Relaxed structures from a DFT study of the MnP-type NiSi(010) / 7 B atoms per nm² / MnP-type NiSi(010) junction

They can include metastable forms and reference structures, such as a clean host or a free molecule. Learned potentials proposed many of the starting structures, and made any amorphous part.

The stack (B4Ni55Si55), relaxed in r2SCAN under constraints:
114
Lattice="7.5596 0 0 0.6488 7.5317 0 0 0 37" pbc="T T F"
Si 1.579 0.156 6.5
Si 6.043 0.783 6.5
Ni 2.607 2.285 6.5
Ni 0.378 3.708 6.5
Si 5.683 3.921 6.5
Si 2.587 4.549 6.5
Ni 6.711 6.051 6.5
Ni 4.482 7.474 6.5
Ni 0 0 8.172
Si 4.123 1.502 8.172
Si 1.027 2.13 8.172
Ni 6.333 2.343 8.172
Ni 4.104 3.766 8.172
Si 0.668 5.268 8.172
Si 5.132 5.895 8.172
Ni 2.878 6.109 8.172
Si 1.579 0.156 9.844
Si 6.043 0.783 9.844
Ni 2.607 2.285 9.844
Ni 0.378 3.708 9.844
Si 5.683 3.921 9.844
Si 2.587 4.549 9.844
Ni 6.711 6.051 9.844
Ni 4.482 7.474 9.844
Ni 7.559 0.006 11.511
Si 4.132 1.499 11.508
Si 1.028 2.133 11.515
Ni 6.335 2.344 11.526
Ni 4.097 3.763 11.508
Si 0.665 5.263 11.511
Si 5.125 5.89 11.499
Ni 2.871 6.108 11.526
Si 1.578 0.181 13.181
Si 6.068 0.8 13.229
Ni 2.603 2.273 13.188
Ni 0.369 3.707 13.211
Si 5.681 3.894 13.181
Si 2.605 4.532 13.187
Ni 6.714 6.053 13.157
Ni 4.495 7.472 13.175
Si 0.737 5.322 14.77
Si 5.097 5.801 14.755
Ni 2.899 6.116 14.827
Ni 0.042 0.025 14.889
Si 4.116 1.439 14.865
Si 1.027 2.177 14.906
Ni 4.097 3.729 14.858
Ni 6.307 2.367 14.971
Si 1.604 0.195 16.539
Si 5.967 0.63 16.539
Ni 2.707 2.303 16.537
B 4.89 2.764 16.538
Ni 7.849 3.906 16.537
B 5.656 4.226 16.537
Si 2.564 4.585 16.539
B 5.967 5.893 16.537
B 7.59 6.303 16.536
Ni 4.456 7.378 16.538
Ni 6.306 2.367 18.107
Ni 0.04 0.026 18.187
Si 4.114 1.439 18.212
Si 1.027 2.178 18.17
Ni 4.096 3.728 18.218
Si 0.735 5.322 18.304
Si 5.097 5.801 18.32
Ni 2.899 6.115 18.253
Si 1.575 0.174 19.901
Si 6.072 0.797 19.852
Ni 2.601 2.272 19.889
Ni 0.366 3.707 19.867
Si 5.675 3.888 19.902
Si 2.61 4.529 19.895
Ni 6.713 6.052 19.917
Ni 4.494 7.471 19.903
Ni 0.001 0.001 21.58
Si 4.132 1.498 21.568
Si 1.028 2.128 21.559
Ni 6.335 2.339 21.558
Ni 4.099 3.759 21.587
Si 0.665 5.262 21.565
Si 5.128 5.884 21.576
Ni 2.873 6.102 21.56
Si 1.581 0.153 23.241
Si 6.038 0.781 23.238
Ni 2.606 2.28 23.235
Ni 0.38 3.699 23.231
Si 5.689 3.916 23.246
Si 2.579 4.548 23.241
Ni 6.713 6.045 23.235
Ni 4.482 7.465 23.229
Si 4.122 1.497 24.906
Si 1.026 2.124 24.906
Ni 6.332 2.338 24.906
Ni 4.102 3.76 24.906
Si 0.666 5.263 24.906
Si 5.13 5.89 24.906
Ni 2.876 6.103 24.906
Ni 8.207 7.526 24.906
Si 1.577 0.15 26.578
Si 6.041 0.778 26.578
Ni 2.605 2.28 26.578
Ni 0.376 3.703 26.578
Si 5.682 3.916 26.578
Si 2.586 4.543 26.578
Ni 6.709 6.046 26.578
Ni 4.48 7.468 26.578
Si 4.122 1.497 28.25
Si 1.026 2.124 28.25
Ni 6.332 2.338 28.25
Ni 4.102 3.76 28.25
Si 0.666 5.263 28.25
Si 5.13 5.89 28.25
Ni 2.876 6.103 28.25
Ni 8.207 7.526 28.25

The stack (B4Ni55Si55), relaxed in r2SCAN under constraints:
114
Lattice="7.5596 0 0 0.6488 7.5317 0 0 0 37" pbc="T T F"
Si 1.579 0.156 6.5
Si 6.043 0.783 6.5
Ni 2.607 2.285 6.5
Ni 0.378 3.708 6.5
Si 5.683 3.921 6.5
Si 2.587 4.549 6.5
Ni 6.711 6.051 6.5
Ni 4.482 7.474 6.5
Ni 0 0 8.172
Si 4.123 1.502 8.172
Si 1.027 2.13 8.172
Ni 6.333 2.343 8.172
Ni 4.104 3.766 8.172
Si 0.668 5.268 8.172
Si 5.132 5.895 8.172
Ni 2.878 6.109 8.172
Si 1.579 0.156 9.844
Si 6.043 0.783 9.844
Ni 2.607 2.285 9.844
Ni 0.378 3.708 9.844
Si 5.683 3.921 9.844
Si 2.587 4.549 9.844
Ni 6.711 6.051 9.844
Ni 4.482 7.474 9.844
Ni 7.554 0.004 11.527
Si 4.136 1.507 11.494
Si 1.015 2.139 11.499
Ni 6.319 2.35 11.521
Ni 4.1 3.775 11.525
Si 0.664 5.268 11.514
Si 5.139 5.869 11.504
Ni 2.881 6.101 11.519
Si 1.635 0.194 13.123
Ni 2.62 2.317 13.145
Si 6.025 0.79 13.208
Ni 0.356 3.702 13.184
Si 5.659 3.894 13.235
Si 2.597 4.557 13.224
Ni 6.692 6.032 13.194
Ni 4.499 7.438 13.154
Ni 0.076 0.044 14.684
Si 3.99 1.459 14.778
Si 1.024 2.154 14.831
Si 0.642 5.29 14.831
Si 5.106 5.869 14.874
Ni 2.849 6.102 14.896
Ni 6.257 2.277 14.987
Ni 4.124 3.743 14.988
Ni 3.637 0.02 16.575
Si 1.415 0.137 16.576
Si 6.471 0.593 16.575
Ni 2.574 2.294 16.575
B 4.775 2.276 16.576
Ni 0.354 3.743 16.575
B 5.68 3.68 16.58
Si 2.519 4.591 16.578
B 6.478 5.079 16.583
B 5.984 6.577 16.572
Ni 6.257 2.275 18.168
Ni 4.121 3.74 18.168
Si 1.026 2.154 18.323
Si 0.639 5.29 18.321
Si 5.108 5.867 18.275
Ni 2.85 6.1 18.26
Si 3.988 1.456 18.374
Ni 0.076 0.045 18.466
Si 5.655 3.885 19.925
Si 2.6 4.553 19.932
Si 1.632 0.187 20.035
Si 6.03 0.788 19.95
Ni 2.62 2.315 20.009
Ni 0.353 3.7 19.97
Ni 6.69 6.03 19.959
Ni 4.498 7.436 19.999
Ni 6.32 2.342 21.644
Ni 4.1 3.768 21.641
Si 0.663 5.264 21.637
Si 5.139 5.862 21.647
Ni 2.881 6.093 21.642
Ni 8.203 7.529 21.638
Si 4.136 1.502 21.661
Si 1.016 2.134 21.655
Si 1.577 0.148 23.312
Si 6.045 0.775 23.316
Ni 2.607 2.28 23.32
Ni 0.377 3.703 23.31
Si 5.679 3.917 23.317
Si 2.582 4.544 23.318
Ni 6.713 6.041 23.312
Ni 4.484 7.462 23.31
Si 4.122 1.497 24.984
Si 1.026 2.124 24.984
Ni 6.332 2.338 24.984
Ni 4.103 3.761 24.984
Si 0.667 5.263 24.984
Si 5.13 5.89 24.984
Ni 2.876 6.104 24.984
Ni 8.207 7.526 24.984
Si 1.578 0.15 26.656
Si 6.041 0.778 26.656
Ni 2.605 2.28 26.656
Ni 0.376 3.703 26.656
Si 5.682 3.916 26.656
Si 2.586 4.544 26.656
Ni 6.709 6.046 26.656
Ni 4.48 7.469 26.656
Si 4.122 1.497 28.328
Si 1.026 2.124 28.328
Ni 6.332 2.338 28.328
Ni 4.103 3.761 28.328
Si 0.667 5.263 28.328
Si 5.13 5.89 28.328
Ni 2.876 6.104 28.328
Ni 8.207 7.526 28.328

The stack (B4Ni54Si54), relaxed in r2SCAN under constraints:
112
Lattice="7.5596 0 0 0.6488 7.5317 0 0 0 37" pbc="T T F"
Si 1.579 0.156 6.5
Si 6.043 0.783 6.5
Ni 2.607 2.285 6.5
Ni 0.378 3.708 6.5
Si 5.683 3.921 6.5
Si 2.587 4.549 6.5
Ni 6.711 6.051 6.5
Ni 4.482 7.474 6.5
Ni 0 0 8.172
Si 4.123 1.502 8.172
Si 1.027 2.13 8.172
Ni 6.333 2.343 8.172
Ni 4.104 3.766 8.172
Si 0.668 5.268 8.172
Si 5.132 5.895 8.172
Ni 2.878 6.109 8.172
Si 1.579 0.156 9.844
Si 6.043 0.783 9.844
Ni 2.607 2.285 9.844
Ni 0.378 3.708 9.844
Si 5.683 3.921 9.844
Si 2.587 4.549 9.844
Ni 6.711 6.051 9.844
Ni 4.482 7.474 9.844
Ni 0.003 0.006 11.524
Si 4.118 1.503 11.517
Si 1.037 2.123 11.512
Ni 6.331 2.344 11.512
Ni 4.095 3.768 11.515
Si 0.682 5.274 11.505
Si 5.123 5.898 11.505
Ni 2.877 6.116 11.52
Ni 0.379 3.693 13.138
Si 1.606 0.157 13.185
Si 6.046 0.795 13.185
Ni 2.606 2.295 13.22
Si 5.666 3.923 13.176
Si 2.607 4.548 13.2
Ni 6.705 6.052 13.162
Ni 4.491 7.474 13.2
Ni 0.043 0.011 14.82
Si 4.149 1.522 14.85
Ni 6.337 2.393 14.835
Si 0.67 5.263 14.774
Si 5.13 5.835 14.842
Si 1.028 2.231 14.929
Ni 4.126 3.761 14.941
Ni 2.854 6.065 14.916
B 7.336 3.833 16.185
B 5.667 4.044 16.304
Si 6.083 0.702 16.4
Ni 6.769 5.948 16.445
Ni 4.534 7.431 16.433
Si 1.651 0.195 16.468
Ni 2.622 2.273 16.615
Si 2.787 4.608 16.7
B 0.897 3.268 17.312
Ni 4.386 3.681 17.943
Ni 6.578 2.28 17.99
Si 5.115 5.82 18.034
Si 4.333 1.436 18.059
Si 0.958 5.281 18.051
Ni 0.761 7.524 18.051
B 1.169 1.814 18.195
Si 1.748 0.119 19.605
Ni 2.765 2.215 19.6
Ni 0.603 3.588 19.571
Si 5.906 3.855 19.646
Si 2.853 4.512 19.562
Ni 6.876 5.99 19.61
Si 6.203 0.742 19.7
Ni 4.659 7.42 19.691
Si 4.307 1.473 21.316
Si 1.22 2.078 21.296
Ni 6.53 2.297 21.333
Ni 4.291 3.718 21.314
Si 0.846 5.184 21.261
Si 5.325 5.824 21.295
Ni 3.061 6.045 21.25
Ni 0.845 7.462 21.312
Si 1.778 0.092 22.967
Si 6.232 0.717 22.977
Ni 2.796 2.236 22.967
Ni 0.574 3.65 22.969
Si 5.879 3.874 22.98
Si 2.769 4.508 22.954
Ni 6.911 5.985 22.963
Ni 4.675 7.41 22.952
Si 4.316 1.446 24.635
Si 1.22 2.074 24.635
Ni 6.526 2.287 24.635
Ni 4.297 3.71 24.635
Si 0.861 5.212 24.635
Si 5.325 5.839 24.635
Ni 3.071 6.053 24.635
Ni 0.842 7.476 24.635
Si 1.772 0.1 26.307
Si 6.236 0.727 26.307
Ni 2.8 2.229 26.307
Ni 0.571 3.652 26.307
Si 5.876 3.865 26.307
Si 2.78 4.493 26.307
Ni 6.904 5.995 26.307
Ni 4.675 7.418 26.307
Si 4.316 1.446 27.979
Si 1.22 2.074 27.979
Ni 6.526 2.287 27.979
Ni 4.297 3.71 27.979
Si 0.861 5.212 27.979
Si 5.325 5.839 27.979
Ni 3.071 6.053 27.979
Ni 0.842 7.476 27.979

The stack (B4Ni54Si54), relaxed in r2SCAN under constraints:
112
Lattice="7.5596 0 0 0.6488 7.5317 0 0 0 37" pbc="T T F"
Si 1.579 0.156 6.5
Si 6.043 0.783 6.5
Ni 2.607 2.285 6.5
Ni 0.378 3.708 6.5
Si 5.683 3.921 6.5
Si 2.587 4.549 6.5
Ni 6.711 6.051 6.5
Ni 4.482 7.474 6.5
Ni 0 0 8.172
Si 4.123 1.502 8.172
Si 1.027 2.13 8.172
Ni 6.333 2.343 8.172
Ni 4.104 3.766 8.172
Si 0.668 5.268 8.172
Si 5.132 5.895 8.172
Ni 2.878 6.109 8.172
Si 1.579 0.156 9.844
Si 6.043 0.783 9.844
Ni 2.607 2.285 9.844
Ni 0.378 3.708 9.844
Si 5.683 3.921 9.844
Si 2.587 4.549 9.844
Ni 6.711 6.051 9.844
Ni 4.482 7.474 9.844
Si 4.138 1.518 11.493
Si 1.025 2.143 11.516
Ni 6.34 2.352 11.515
Ni 4.102 3.773 11.527
Si 0.665 5.248 11.531
Si 5.131 5.886 11.508
Ni 2.869 6.111 11.51
Ni 8.206 7.526 11.502
Ni 4.476 7.486 13.12
Si 1.564 0.158 13.174
Si 6.068 0.772 13.175
Ni 2.605 2.292 13.168
Si 5.703 3.882 13.198
Si 2.58 4.577 13.204
Ni 6.71 6.038 13.171
Ni 0.385 3.703 13.264
Si 5.031 5.87 14.747
Si 4.197 1.467 14.802
Ni 4.102 3.743 14.812
Ni 0.009 0.038 14.875
Si 1.046 2.094 14.861
Ni 6.34 2.283 14.925
Si 0.65 5.252 14.947
Ni 2.824 6.187 14.872
B 1.674 0.342 16.313
B 5.708 0.78 16.309
Ni 6.626 6.171 16.318
Ni 2.652 2.255 16.391
Si 5.849 3.979 16.39
Si 2.5 4.476 16.406
Ni 4.405 7.482 16.412
B 7.151 0.229 16.966
Ni 6.373 2.138 17.839
B 0.947 0.039 17.865
Si 4.187 1.467 18.034
Si 1.118 2.126 18.003
Ni 4.149 3.744 18.006
Si 0.518 5.791 18.047
Ni 2.9 6.044 18.006
Si 5.179 5.864 18.055
Ni 0.398 3.686 19.584
Si 1.651 0.201 19.733
Si 6.056 0.731 19.71
Ni 2.678 2.294 19.736
Si 5.704 3.83 19.678
Si 2.612 4.53 19.672
Ni 4.52 7.426 19.695
Ni 6.672 5.978 19.823
Si 1.025 2.134 21.331
Si 0.683 5.202 21.331
Ni 2.863 6.076 21.348
Ni 0.672 7.504 21.329
Si 4.161 1.45 21.375
Ni 6.342 2.302 21.376
Ni 4.104 3.714 21.375
Si 5.088 5.814 21.409
Si 1.578 0.118 23.03
Si 6.058 0.73 23.033
Ni 2.612 2.237 23.006
Ni 0.392 3.659 23.033
Si 5.692 3.869 23.04
Si 2.59 4.508 23.03
Ni 6.727 5.997 23.008
Ni 4.481 7.425 23.041
Si 4.132 1.456 24.699
Si 1.036 2.083 24.699
Ni 6.342 2.297 24.699
Ni 4.112 3.719 24.699
Si 0.676 5.222 24.699
Si 5.14 5.849 24.699
Ni 2.886 6.062 24.699
Ni 0.657 7.485 24.699
Si 1.587 0.109 26.371
Si 6.051 0.737 26.371
Ni 2.615 2.239 26.371
Ni 0.386 3.662 26.371
Si 5.692 3.875 26.371
Si 2.596 4.502 26.371
Ni 6.719 6.005 26.371
Ni 4.49 7.427 26.371
Si 4.132 1.456 28.043
Si 1.036 2.083 28.043
Ni 6.342 2.297 28.043
Ni 4.112 3.719 28.043
Si 0.676 5.222 28.043
Si 5.14 5.849 28.043
Ni 2.886 6.062 28.043
Ni 0.657 7.485 28.043

The stack (B4Ni56Si56), relaxed in r2SCAN under constraints:
116
Lattice="7.5596 0 0 0.6488 7.5317 0 0 0 37" pbc="T T F"
Si 1.579 0.156 6.5
Si 6.043 0.783 6.5
Ni 2.607 2.285 6.5
Ni 0.378 3.708 6.5
Si 5.683 3.921 6.5
Si 2.587 4.549 6.5
Ni 6.711 6.051 6.5
Ni 4.482 7.474 6.5
Ni 0 0 8.172
Si 4.123 1.502 8.172
Si 1.027 2.13 8.172
Ni 6.333 2.343 8.172
Ni 4.104 3.766 8.172
Si 0.668 5.268 8.172
Si 5.132 5.895 8.172
Ni 2.878 6.109 8.172
Si 1.579 0.156 9.844
Si 6.043 0.783 9.844
Ni 2.607 2.285 9.844
Ni 0.378 3.708 9.844
Si 5.683 3.921 9.844
Si 2.587 4.549 9.844
Ni 6.711 6.051 9.844
Ni 4.482 7.474 9.844
Ni 7.558 0.009 11.512
Si 4.134 1.512 11.499
Si 1.022 2.115 11.501
Ni 6.323 2.345 11.518
Ni 4.103 3.774 11.512
Si 0.678 5.278 11.499
Si 5.126 5.881 11.501
Ni 2.868 6.111 11.518
Ni 0.367 3.69 13.133
Ni 4.471 7.455 13.133
Si 1.564 0.153 13.217
Si 6.101 0.801 13.231
Ni 2.601 2.305 13.163
Si 5.668 3.919 13.217
Si 2.646 4.567 13.231
Ni 6.705 6.071 13.163
Si 4.114 1.495 14.692
Si 0.659 5.261 14.692
Si 1.001 2.167 14.849
Si 5.105 5.932 14.849
Ni 6.319 2.375 14.928
Ni 2.864 6.14 14.928
Ni 0.066 0.022 14.988
Ni 4.17 3.788 14.988
Ni 2.688 2.332 16.375
Ni 6.792 6.098 16.375
Ni 3.971 0.068 16.484
Ni 0.515 3.834 16.484
B 4.751 2.176 16.559
B 1.295 5.942 16.559
Si 1.623 0.294 16.841
Si 6.289 0.831 16.765
Si 5.728 4.06 16.841
Si 2.834 4.596 16.764
B 1.3 2.25 17.778
B 5.404 6.016 17.778
Ni 5.374 2.43 18.597
Ni 1.919 6.196 18.597
Ni 7.55 0.989 18.68
Si 3.172 2.649 18.659
Si 7.439 3.34 18.652
Ni 4.095 4.755 18.68
Si 7.276 6.415 18.659
Si 3.983 7.106 18.652
Ni 1.473 2.461 20.214
Ni 5.577 6.226 20.213
Si 1.508 0.173 20.328
Si 5.949 0.84 20.281
Ni 3.712 1.061 20.302
Si 5.612 3.939 20.328
Si 2.494 4.606 20.281
Ni 7.816 4.827 20.302
Si 3.036 2.62 21.939
Si 7.14 6.386 21.939
Ni 7.535 0.979 21.958
Ni 5.306 2.397 22.001
Si 7.534 3.237 21.954
Ni 4.08 4.745 21.958
Ni 1.85 6.163 22.001
Si 4.079 7.003 21.954
Si 1.504 0.206 23.64
Si 5.963 0.812 23.635
Ni 3.702 1.042 23.625
Ni 1.474 2.466 23.627
Si 5.608 3.972 23.64
Si 2.507 4.578 23.635
Ni 7.806 4.808 23.625
Ni 5.578 6.232 23.627
Ni 7.539 0.98 25.297
Ni 5.31 2.403 25.297
Si 3.056 2.616 25.297
Si 7.52 3.244 25.297
Ni 4.084 4.746 25.297
Ni 1.855 6.169 25.297
Si 7.161 6.382 25.297
Si 4.065 7.009 25.297
Si 1.497 0.197 26.969
Si 5.96 0.824 26.969
Ni 3.706 1.038 26.969
Ni 1.477 2.461 26.969
Si 5.601 3.963 26.969
Si 2.505 4.59 26.969
Ni 7.811 4.804 26.969
Ni 5.581 6.226 26.969
Ni 7.539 0.98 28.641
Ni 5.31 2.403 28.641
Si 3.056 2.616 28.641
Si 7.52 3.244 28.641
Ni 4.084 4.746 28.641
Ni 1.855 6.169 28.641
Si 7.161 6.382 28.641
Si 4.065 7.009 28.641

One of the parted halves (B2Ni27Si28), relaxed in r2SCAN with the first 24 atoms held:
57
Lattice="7.5596 0 0 0.6488 7.5317 0 0 0 37" pbc="T T F"
Si 1.579 0.156 6.5
Si 6.043 0.783 6.5
Ni 2.607 2.285 6.5
Ni 0.378 3.708 6.5
Si 5.683 3.921 6.5
Si 2.587 4.549 6.5
Ni 6.711 6.051 6.5
Ni 4.482 7.474 6.5
Ni 0 0 8.172
Si 4.123 1.502 8.172
Si 1.027 2.13 8.172
Ni 6.333 2.343 8.172
Ni 4.104 3.766 8.172
Si 0.668 5.268 8.172
Si 5.132 5.895 8.172
Ni 2.878 6.109 8.172
Si 1.579 0.156 9.844
Si 6.043 0.783 9.844
Ni 2.607 2.285 9.844
Ni 0.378 3.708 9.844
Si 5.683 3.921 9.844
Si 2.587 4.549 9.844
Ni 6.711 6.051 9.844
Ni 4.482 7.474 9.844
Ni 7.548 0.015 11.509
Si 4.152 1.483 11.507
Si 1.016 2.119 11.486
Ni 6.319 2.345 11.512
Ni 4.11 3.761 11.5
Si 0.659 5.295 11.496
Si 5.134 5.891 11.526
Ni 2.874 6.116 11.536
Ni 2.655 2.268 13.106
Ni 0.336 3.725 13.102
Si 1.573 0.173 13.19
Si 6.042 0.775 13.212
Si 5.625 3.909 13.237
Si 2.587 4.501 13.151
Ni 6.694 6.049 13.213
Ni 4.5 7.48 13.21
Si 1.025 2.197 14.65
Ni 2.871 6.101 14.725
Ni 6.297 2.339 14.825
Si 0.702 5.263 14.803
Si 5.086 5.909 14.893
Ni 0.06 0.052 14.966
Si 4.028 1.456 14.998
Ni 4.069 3.777 14.963
Ni 6.751 5.936 16.319
Ni 2.439 2.264 16.377
Ni 0.408 3.659 16.376
Si 5.825 0.608 16.468
Si 2.469 4.646 16.513
Si 2.533 7.53 16.509
B 0.452 1.57 16.623
Si 5.674 3.976 16.635
B 6.582 2.301 17.12

One of the parted halves (B2Ni32Si31), relaxed in r2SCAN with the first 24 atoms held:
65
Lattice="7.5596 0 0 0.6488 7.5317 0 0 0 37" pbc="T T F"
Si 1.578 0.154 26.631
Si 6.041 0.781 26.631
Ni 2.605 2.283 26.631
Ni 0.376 3.706 26.631
Si 5.682 3.92 26.631
Si 2.586 4.547 26.631
Ni 6.709 6.049 26.631
Ni 4.48 7.472 26.631
Si 4.122 1.5 28.303
Si 1.026 2.128 28.303
Ni 6.332 2.341 28.303
Ni 4.103 3.764 28.303
Si 0.667 5.266 28.303
Si 5.13 5.894 28.303
Ni 2.876 6.107 28.303
Ni 8.207 7.53 28.303
Si 1.578 0.154 29.975
Si 6.041 0.781 29.975
Ni 2.605 2.283 29.975
Ni 0.376 3.706 29.975
Si 5.682 3.92 29.975
Si 2.586 4.547 29.975
Ni 6.709 6.049 29.975
Ni 4.48 7.472 29.975
Si 2.07 5.972 17.891
Ni 2.527 0.468 18.023
Si 5.674 7.391 18.015
Ni 7.429 0.027 18.333
Si 0.861 2.053 18.251
Ni 6.097 2.301 18.544
B 4.133 1.659 18.648
Ni 4.212 5.508 18.563
B 4.183 3.347 19.001
Si 2.56 4.553 19.827
Ni 2.596 2.274 19.911
Ni 0.438 3.658 19.861
Si 5.809 4.078 19.92
Si 1.519 0.096 20.016
Ni 6.701 6.088 19.956
Si 6.058 0.774 20.119
Ni 4.472 7.525 20.099
Ni 4.126 3.783 21.549
Si 1.028 2.142 21.59
Si 0.648 5.233 21.552
Si 5.141 5.92 21.612
Ni 2.869 6.073 21.617
Si 4.114 1.535 21.686
Ni 6.335 2.368 21.692
Ni 0.649 7.502 21.702
Si 1.593 0.161 23.309
Si 6.035 0.774 23.324
Ni 2.6 2.285 23.297
Ni 0.378 3.711 23.281
Si 5.667 3.939 23.281
Si 2.591 4.536 23.266
Ni 6.711 6.036 23.311
Ni 4.486 7.465 23.332
Si 4.123 1.513 24.975
Si 1.02 2.129 24.966
Ni 6.329 2.352 24.959
Ni 4.094 3.77 24.96
Si 0.677 5.256 24.96
Si 5.129 5.878 24.973
Ni 2.875 6.102 24.953
Ni 0.649 7.526 24.962

One of the parted halves (B4Ni31Si31), relaxed in r2SCAN with the first 24 atoms held:
66
Lattice="7.5596 0 0 0.6488 7.5317 0 0 0 37" pbc="T T F"
Si 1.578 0.154 26.631
Si 6.041 0.781 26.631
Ni 2.605 2.283 26.631
Ni 0.376 3.706 26.631
Si 5.682 3.92 26.631
Si 2.586 4.547 26.631
Ni 6.709 6.049 26.631
Ni 4.48 7.472 26.631
Si 4.122 1.5 28.303
Si 1.026 2.128 28.303
Ni 6.332 2.341 28.303
Ni 4.103 3.764 28.303
Si 0.667 5.266 28.303
Si 5.13 5.894 28.303
Ni 2.876 6.107 28.303
Ni 8.207 7.53 28.303
Si 1.578 0.154 29.975
Si 6.041 0.781 29.975
Ni 2.605 2.283 29.975
Ni 0.376 3.706 29.975
Si 5.682 3.92 29.975
Si 2.586 4.547 29.975
Ni 6.709 6.049 29.975
Ni 4.48 7.472 29.975
B 6.791 6.257 17.65
B 5.751 0.338 17.782
B 4.593 1.418 18.139
Si 0.791 5.2 18.2
B 3.066 1.758 18.293
Si 1.135 2.019 18.328
Si 5.012 5.704 18.342
Ni 6.443 2.24 18.444
Ni 2.824 6.142 18.515
Ni 0.676 7.516 18.452
Ni 3.871 0.062 19.783
Si 5.636 3.836 19.807
Ni 0.404 3.677 19.891
Si 2.642 4.481 19.934
Si 1.595 0.185 20.025
Ni 6.723 6.015 19.976
Si 6.057 0.765 20.05
Ni 2.601 2.273 20.216
Si 4.163 1.468 21.636
Ni 4.143 3.78 21.602
Si 0.657 5.219 21.582
Si 5.14 5.924 21.572
Ni 2.89 6.097 21.604
Si 0.95 2.119 21.687
Ni 6.312 2.37 21.665
Ni 8.199 7.498 21.69
Si 1.6 0.133 23.3
Si 6.032 0.777 23.316
Ni 2.612 2.283 23.26
Ni 0.371 3.717 23.326
Si 5.678 3.948 23.29
Si 2.584 4.55 23.269
Ni 6.711 6.042 23.305
Ni 4.497 7.455 23.315
Ni 0.004 0.003 24.963
Si 4.118 1.508 24.965
Si 1.037 2.127 24.953
Ni 6.33 2.348 24.967
Ni 4.097 3.769 24.954
Si 0.677 5.275 24.972
Si 5.134 5.883 24.971
Ni 2.879 6.104 24.961

One of the parted halves (BNi27Si28), relaxed in r2SCAN with the first 24 atoms held:
56
Lattice="7.5596 0 0 0.6488 7.5317 0 0 0 37" pbc="T T F"
Si 1.579 0.156 6.5
Si 6.043 0.783 6.5
Ni 2.607 2.285 6.5
Ni 0.378 3.708 6.5
Si 5.683 3.921 6.5
Si 2.587 4.549 6.5
Ni 6.711 6.051 6.5
Ni 4.482 7.474 6.5
Ni 0 0 8.172
Si 4.123 1.502 8.172
Si 1.027 2.13 8.172
Ni 6.333 2.343 8.172
Ni 4.104 3.766 8.172
Si 0.668 5.268 8.172
Si 5.132 5.895 8.172
Ni 2.878 6.109 8.172
Si 1.579 0.156 9.844
Si 6.043 0.783 9.844
Ni 2.607 2.285 9.844
Ni 0.378 3.708 9.844
Si 5.683 3.921 9.844
Si 2.587 4.549 9.844
Ni 6.711 6.051 9.844
Ni 4.482 7.474 9.844
Ni 7.55 0.006 11.512
Si 4.145 1.502 11.496
Si 1.013 2.118 11.493
Ni 6.322 2.356 11.512
Ni 4.112 3.777 11.504
Si 0.666 5.278 11.511
Si 5.141 5.898 11.522
Ni 2.877 6.112 11.522
Ni 2.616 2.281 13.12
Ni 0.376 3.7 13.142
Si 1.572 0.168 13.18
Si 6.057 0.797 13.203
Si 5.681 3.949 13.213
Si 2.608 4.525 13.177
Ni 6.708 6.067 13.208
Ni 4.491 7.471 13.171
Si 4.039 1.476 14.816
Ni 6.334 2.36 14.843
Si 0.721 5.29 14.776
Ni 2.888 6.118 14.806
Ni 0.053 0.039 14.895
Si 1.043 2.138 14.851
Ni 4.15 3.806 14.897
Si 5.114 6.037 14.971
Ni 0.499 3.726 16.322
Ni 6.817 6.028 16.341
Si 1.885 0.252 16.359
Ni 2.727 2.367 16.412
Si 5.874 0.648 16.489
Si 2.499 4.652 16.516
B 4.82 2.358 16.55
Si 5.86 4.05 16.562

One of the parted halves (B3Ni32Si31), relaxed in r2SCAN with the first 24 atoms held:
66
Lattice="7.5596 0 0 0.6488 7.5317 0 0 0 37" pbc="T T F"
Si 1.578 0.154 26.631
Si 6.041 0.781 26.631
Ni 2.605 2.283 26.631
Ni 0.376 3.706 26.631
Si 5.682 3.92 26.631
Si 2.586 4.547 26.631
Ni 6.709 6.049 26.631
Ni 4.48 7.472 26.631
Si 4.122 1.5 28.303
Si 1.026 2.128 28.303
Ni 6.332 2.341 28.303
Ni 4.103 3.764 28.303
Si 0.667 5.266 28.303
Si 5.13 5.894 28.303
Ni 2.876 6.107 28.303
Ni 8.207 7.53 28.303
Si 1.578 0.154 29.975
Si 6.041 0.781 29.975
Ni 2.605 2.283 29.975
Ni 0.376 3.706 29.975
Si 5.682 3.92 29.975
Si 2.586 4.547 29.975
Ni 6.709 6.049 29.975
Ni 4.48 7.472 29.975
Si 2.303 5.97 17.636
Ni 2.528 0.499 18.025
Si 5.674 7.471 17.97
Si 0.843 2.018 18.272
Ni 8.097 7.455 18.394
B 4.085 1.709 18.548
Ni 6.088 2.222 18.505
Ni 4.344 5.462 18.522
B 0.795 5.43 18.803
B 4.168 3.378 18.855
Si 2.601 4.626 19.75
Ni 0.391 3.731 19.816
Ni 2.596 2.332 19.885
Ni 6.715 6.008 19.862
Si 1.568 0.108 20.023
Si 5.744 3.995 19.954
Si 6.054 0.742 20.138
Ni 4.511 7.501 20.078
Si 1.033 2.154 21.569
Ni 4.096 3.779 21.59
Si 0.643 5.239 21.598
Si 5.138 5.907 21.602
Ni 2.863 6.069 21.606
Si 4.116 1.53 21.666
Ni 6.345 2.379 21.676
Ni 0.66 7.503 21.695
Si 1.599 0.16 23.307
Si 6.035 0.779 23.315
Ni 2.596 2.279 23.284
Ni 0.375 3.704 23.293
Si 5.665 3.932 23.287
Si 2.584 4.535 23.277
Ni 6.704 6.037 23.302
Ni 4.489 7.466 23.326
Si 4.119 1.511 24.971
Si 1.026 2.124 24.964
Ni 6.332 2.349 24.962
Ni 4.095 3.768 24.961
Si 0.674 5.261 24.963
Si 5.128 5.882 24.972
Ni 2.874 6.104 24.955
Ni 8.207 7.529 24.958
